Relaxed structures: R-3m NaHF2(11-20) on P3221 SiO2(10-10)

2 cells of NaHF2(11-20) on 2 of SiO2(10-10), with [1-10-1] along [1-210]; the film is strained by +1.6% and −3.0% in the plane and +1.8% along its normal. The learned potential PET-MAD placed the film on the substrate, for up to three pairs of terminations. DFT then relaxed up to 6 Å on each side of the interface, with the rest of the substrate held and the rest of the film rigid, and the same atoms of each slab alone.

The interface (44 F, 22 H, 22 Na, 60 O and 30 Si atoms), relaxed in r2SCAN+rVV10:
178
Lattice="4.874 0 0 0 10.7655 0 0 0 53.76" pbc="T T F"
O 4.473 4.505 6.927
O 4.473 9.888 6.927
Si 4.843 3.753 8.178
Si 4.843 9.136 8.178
O 4.135 2.419 8.72
O 4.135 7.802 8.72
O 1.075 4.196 9.274
O 1.075 9.578 9.274
O 2.128 1.178 9.864
O 2.128 6.56 9.864
Si 3.595 1.794 10.11
Si 3.595 7.177 10.11
Si 1.16 5.38 10.385
Si 1.16 10.763 10.385
O 4.555 0.599 10.616
O 4.555 5.982 10.616
O 3.562 2.972 11.212
O 3.562 8.355 11.212
O 1.696 4.76 11.769
O 1.696 10.143 11.769
Si 2.619 3.579 12.372
Si 2.619 8.961 12.372
O 1.676 2.396 12.936
O 1.676 7.778 12.936
O 3.544 4.193 13.537
O 3.544 9.575 13.537
O 4.529 1.19 14.105
O 4.529 6.573 14.105
Si 1.132 1.794 14.331
Si 1.132 7.177 14.331
Si 3.569 0 14.631
Si 3.569 5.383 14.631
O 2.092 0.604 14.857
O 2.092 5.987 14.857
O 1.107 2.984 15.425
O 1.107 8.367 15.425
O 4.112 4.779 16.023
O 4.112 10.161 16.023
Si 0.173 3.588 16.592
Si 0.173 8.971 16.592
O 4.112 2.398 17.16
O 4.112 7.781 17.16
O 1.107 4.193 17.758
O 1.107 9.575 17.758
O 2.092 1.19 18.326
O 2.092 6.573 18.326
Si 3.569 1.794 18.552
Si 3.569 7.177 18.552
Si 1.132 0 18.852
Si 1.132 5.383 18.852
O 4.529 0.604 19.078
O 4.529 5.987 19.078
O 3.544 2.984 19.646
O 3.544 8.367 19.646
O 1.675 4.779 20.244
O 1.675 10.161 20.244
Si 2.61 3.588 20.813
Si 2.61 8.971 20.813
O 1.675 2.398 21.381
O 1.675 7.781 21.381
O 3.544 4.193 21.979
O 3.544 9.575 21.979
O 4.529 1.19 22.547
O 4.529 6.573 22.547
Si 1.132 1.794 22.773
Si 1.132 7.177 22.773
Si 3.567 0.003 23.073
Si 3.572 5.387 23.065
O 2.083 0.588 23.274
O 2.096 5.987 23.292
O 1.123 2.986 23.871
O 1.056 8.318 23.925
O 4.163 4.799 24.44
O 4.1 10.144 24.465
Si 0.075 3.505 24.985
Si 0.047 8.884 25.055
O 3.939 2.292 25.305
O 3.901 7.735 25.558
O 2.01 0.984 26.346
O 0.803 3.909 26.365
O 0.878 9.381 26.358
O 2.612 5.739 26.642
Si 3.379 1.768 26.731
Si 3.64 6.938 26.95
Si 1.016 0.013 27.143
Si 1.286 5.12 27.284
O 4.447 0.693 27.385
O 0.188 6.308 27.44
O 3.121 2.918 27.787
O 3.001 7.813 28.139
F 1.703 10.545 28.561
H 3.637 3.016 28.728
H 3.59 8.476 28.667
F 1.504 4.738 28.809
Na 1.069 7.364 29.503
F 4.435 9.247 29.454
Na 3.801 0.767 29.74
F 4.137 3.008 29.916
Na 2.291 3.736 31.01
F 2.373 6.197 31.092
H 3.421 6.514 31.145
F 2.168 1.39 31.208
F 4.527 6.908 31.234
H 1.173 0.956 31.399
F 0.131 0.479 31.596
Na 4.512 9.108 31.593
H 4.689 3.784 32.908
F 0.912 4.125 32.872
Na 3.475 1.212 33.047
F 3.621 3.46 32.989
Na 1.011 6.355 32.972
F 1.17 8.607 33.069
H 2.151 9.172 33.145
F 3.139 9.7 33.181
F 4.826 0.687 34.758
H 1.004 1.097 34.76
F 2.057 1.508 34.76
Na 2.222 3.788 34.759
F 2.389 6.07 34.758
H 3.441 6.48 34.76
F 4.494 6.891 34.76
Na 4.659 9.171 34.759
Na 3.44 1.097 36.47
F 3.607 3.378 36.469
H 4.66 3.788 36.471
F 0.839 4.199 36.471
Na 1.003 6.48 36.47
F 1.17 8.761 36.469
H 2.223 9.171 36.471
F 3.276 9.582 36.471
F 4.826 0.687 38.179
H 1.004 1.097 38.181
F 2.057 1.508 38.182
Na 2.222 3.788 38.181
F 2.389 6.07 38.179
H 3.441 6.48 38.181
F 4.494 6.891 38.182
Na 4.659 9.171 38.181
Na 3.44 1.097 39.891
F 3.607 3.378 39.89
H 4.66 3.788 39.892
F 0.839 4.199 39.892
Na 1.003 6.48 39.891
F 1.17 8.761 39.89
H 2.223 9.171 39.892
F 3.276 9.582 39.892
F 4.826 0.687 41.601
H 1.004 1.097 41.603
F 2.057 1.508 41.603
Na 2.222 3.788 41.602
F 2.389 6.07 41.601
H 3.441 6.48 41.603
F 4.494 6.891 41.603
Na 4.659 9.171 41.602
Na 3.444 1.101 43.32
Na 1.007 6.483 43.32
F 3.621 3.363 43.356
H 4.668 3.789 43.362
F 0.84 4.219 43.371
F 1.184 8.746 43.356
H 2.231 9.172 43.362
F 3.277 9.601 43.371
F 4.865 0.653 45.025
H 1.022 1.107 45.02
F 2.051 1.557 45.047
F 2.428 6.035 45.025
H 3.459 6.49 45.02
F 4.488 6.94 45.047
Na 2.238 3.798 45.156
Na 4.675 9.181 45.156
Na 3.472 1.113 46.684
Na 1.035 6.495 46.684
F 3.712 3.242 46.799
H 4.692 3.805 46.837
F 0.799 4.365 46.827
F 1.276 8.625 46.799
H 2.255 9.188 46.837
F 3.236 9.748 46.827

The strained slab of R-3m NaHF2(11-20) alone (44 F, 22 H and 22 Na atoms), relaxed in r2SCAN+rVV10:
88
Lattice="4.874 0 0 0 10.7655 0 0 0 30.72" pbc="T T F"
F 3.685 3.242 6.729
H 4.666 3.804 6.704
F 0.772 4.364 6.727
F 1.248 8.625 6.729
H 2.231 9.184 6.704
F 3.209 9.747 6.727
Na 3.447 1.112 6.855
Na 1.01 6.494 6.856
Na 2.227 3.801 8.385
Na 4.664 9.184 8.385
F 4.85 0.659 8.506
H 1.007 1.11 8.519
F 2.037 1.562 8.501
F 2.413 6.041 8.506
H 3.444 6.493 8.518
F 4.473 6.945 8.501
Na 3.439 1.108 10.22
F 3.615 3.372 10.179
H 4.661 3.797 10.177
F 0.833 4.227 10.175
Na 1.002 6.49 10.22
F 1.178 8.755 10.179
H 2.224 9.179 10.177
F 3.27 9.61 10.175
F 4.825 0.697 11.937
H 1.003 1.107 11.939
F 2.056 1.519 11.94
Na 2.221 3.799 11.938
F 2.388 6.08 11.937
H 3.44 6.49 11.939
F 4.493 6.902 11.94
Na 4.658 9.182 11.938
Na 3.439 1.107 13.649
F 3.606 3.389 13.648
H 4.659 3.799 13.65
Na 1.002 6.49 13.649
F 1.169 8.771 13.648
H 2.222 9.181 13.65
F 0.838 4.21 13.65
F 3.275 9.593 13.65
F 4.825 0.697 15.358
H 1.003 1.107 15.36
F 2.056 1.519 15.361
Na 2.221 3.799 15.36
F 2.388 6.08 15.358
H 3.44 6.49 15.36
F 4.493 6.902 15.361
Na 4.658 9.182 15.36
Na 3.439 1.107 17.07
F 3.606 3.389 17.069
H 4.659 3.799 17.071
F 0.838 4.21 17.072
Na 1.002 6.49 17.07
F 1.169 8.771 17.069
H 2.222 9.181 17.071
F 3.275 9.593 17.072
F 4.825 0.697 18.78
H 1.003 1.107 18.782
F 2.056 1.519 18.782
Na 2.221 3.799 18.781
F 2.388 6.08 18.78
H 3.44 6.49 18.782
F 4.493 6.902 18.782
Na 4.658 9.182 18.781
Na 3.443 1.111 20.499
F 3.62 3.374 20.535
H 4.667 3.8 20.541
Na 1.006 6.494 20.499
F 1.183 8.757 20.535
H 2.23 9.183 20.541
F 0.839 4.229 20.55
F 3.276 9.612 20.55
F 4.864 0.663 22.204
H 1.02 1.117 22.199
F 2.05 1.568 22.226
F 2.427 6.046 22.204
H 3.457 6.5 22.199
F 4.487 6.951 22.226
Na 2.237 3.809 22.335
Na 4.674 9.192 22.335
Na 3.471 1.123 23.863
Na 1.034 6.506 23.863
F 3.711 3.253 23.978
H 4.691 3.815 24.016
F 0.798 4.376 24.006
F 1.274 8.636 23.978
H 2.254 9.198 24.016
F 3.235 9.759 24.006

The interface (44 F, 22 H, 22 Na, 60 O and 30 Si atoms), relaxed in r2SCAN+rVV10:
178
Lattice="4.874 0 0 0 10.7655 0 0 0 53.76" pbc="T T F"
O 0.984 3.945 7.27
O 0.984 9.328 7.27
O 2.753 0.761 7.508
O 2.753 6.143 7.508
Si 1.468 5.165 8.059
Si 1.468 10.547 8.059
Si 3.839 1.584 8.277
Si 3.839 6.967 8.277
O 0.406 1.032 8.365
O 0.406 6.415 8.365
O 3.558 2.802 9.221
O 3.558 8.185 9.221
O 1.97 4.863 9.623
O 1.97 10.246 9.623
Si 2.636 3.586 10.319
Si 2.636 8.969 10.319
O 1.626 2.47 10.894
O 1.626 7.852 10.894
O 3.572 4.16 11.505
O 3.572 9.543 11.505
O 4.532 1.18 12.028
O 4.532 6.563 12.028
Si 1.129 1.802 12.273
Si 1.129 7.185 12.273
Si 3.569 0 12.574
Si 3.569 5.383 12.574
O 2.092 0.604 12.8
O 2.092 5.987 12.8
O 1.107 2.984 13.368
O 1.107 8.367 13.368
O 4.112 4.779 13.966
O 4.112 10.161 13.966
Si 0.173 3.588 14.534
Si 0.173 8.971 14.534
O 4.112 2.398 15.103
O 4.112 7.781 15.103
O 1.107 4.193 15.701
O 1.107 9.575 15.701
O 2.092 1.19 16.269
O 2.092 6.573 16.269
Si 3.569 1.794 16.495
Si 3.569 7.177 16.495
Si 1.132 0 16.795
Si 1.132 5.383 16.795
O 4.529 0.604 17.021
O 4.529 5.987 17.021
O 3.544 2.984 17.589
O 3.544 8.367 17.589
O 1.675 4.779 18.187
O 1.675 10.161 18.187
Si 2.61 3.588 18.755
Si 2.61 8.971 18.755
O 1.675 2.398 19.324
O 1.675 7.781 19.324
O 3.544 4.193 19.922
O 3.544 9.575 19.922
O 4.529 1.19 20.49
O 4.529 6.573 20.49
Si 1.132 1.794 20.716
Si 1.132 7.177 20.716
Si 3.569 0 21.016
Si 3.569 5.383 21.016
O 2.092 0.604 21.242
O 2.092 5.987 21.242
O 1.107 2.984 21.81
O 1.107 8.367 21.81
O 4.112 4.777 22.409
O 4.119 10.171 22.408
Si 0.176 3.587 22.974
Si 0.184 8.988 22.981
O 4.123 2.402 23.562
O 4.107 7.814 23.558
O 1.14 4.185 24.116
O 1.119 9.604 24.142
O 2.077 6.583 24.692
O 2.123 1.218 24.77
Si 3.559 7.169 24.927
Si 3.603 1.821 24.976
Si 1.131 5.373 25.205
Si 1.164 0.011 25.261
O 4.518 5.961 25.401
O 4.564 0.625 25.496
O 3.602 3.03 26.049
O 3.54 8.295 26.079
O 1.637 4.773 26.61
O 1.72 10.147 26.635
Si 2.766 3.768 27.221
Si 2.694 9.005 27.25
F 3.732 4.801 27.953
F 3.763 9.837 28.114
O 2.137 2.72 28.242
O 1.931 7.983 28.216
H 1.37 3.225 28.876
Na 0.757 6.077 29.063
H 1.759 8.6 29.095
Na 2.59 0.755 29.39
F 0.667 3.933 29.607
F 1.688 9.555 29.977
F 4.376 7.05 30.691
F 4.374 0.828 30.775
H 3.317 6.58 30.766
F 2.316 6.093 30.857
Na 4.552 9.307 30.922
H 0.549 1.26 30.994
Na 2.166 3.837 31.145
F 1.585 1.633 31.206
Na 0.851 6.61 32.619
Na 3.222 1.114 32.717
F 0.688 4.375 32.744
F 1.016 8.834 32.732
H 2.071 9.23 32.672
F 3.135 9.632 32.678
F 3.539 3.357 32.783
H 4.565 3.865 32.76
F 4.661 0.758 34.436
H 0.84 1.168 34.438
F 1.892 1.579 34.438
Na 2.057 3.859 34.437
F 2.224 6.14 34.436
H 3.277 6.55 34.438
F 4.329 6.962 34.438
Na 4.494 9.242 34.437
Na 3.276 1.168 36.148
F 3.443 3.449 36.147
H 4.495 3.859 36.148
F 0.674 4.27 36.149
Na 0.839 6.551 36.148
F 1.006 8.832 36.147
H 2.058 9.242 36.148
F 3.111 9.653 36.149
F 4.661 0.758 37.857
H 0.84 1.168 37.859
F 1.892 1.579 37.86
Na 2.057 3.859 37.859
F 2.224 6.14 37.857
H 3.277 6.55 37.859
F 4.329 6.962 37.86
Na 4.494 9.242 37.859
Na 3.276 1.168 39.569
F 3.443 3.449 39.568
H 4.495 3.859 39.57
F 0.674 4.27 39.571
Na 0.839 6.551 39.569
F 1.006 8.832 39.568
H 2.058 9.242 39.57
F 3.111 9.653 39.571
F 4.661 0.758 41.279
H 0.84 1.168 41.281
F 1.892 1.579 41.281
Na 2.057 3.859 41.28
F 2.224 6.14 41.279
H 3.277 6.55 41.281
F 4.329 6.962 41.281
Na 4.494 9.242 41.28
Na 3.279 1.171 42.998
F 3.457 3.434 43.034
H 4.503 3.86 43.04
F 0.675 4.289 43.049
Na 0.842 6.554 42.998
F 1.02 8.817 43.034
H 2.066 9.243 43.04
F 3.112 9.672 43.049
F 4.7 0.724 44.703
H 0.857 1.178 44.698
F 1.887 1.628 44.725
F 2.263 6.106 44.703
H 3.294 6.561 44.698
F 4.324 7.011 44.725
Na 2.073 3.869 44.834
Na 4.51 9.252 44.834
Na 3.307 1.183 46.362
Na 0.87 6.566 46.362
F 3.548 3.313 46.477
H 4.527 3.876 46.515
F 0.634 4.436 46.505
F 1.111 8.696 46.477
H 2.09 9.258 46.515
F 3.071 9.819 46.505
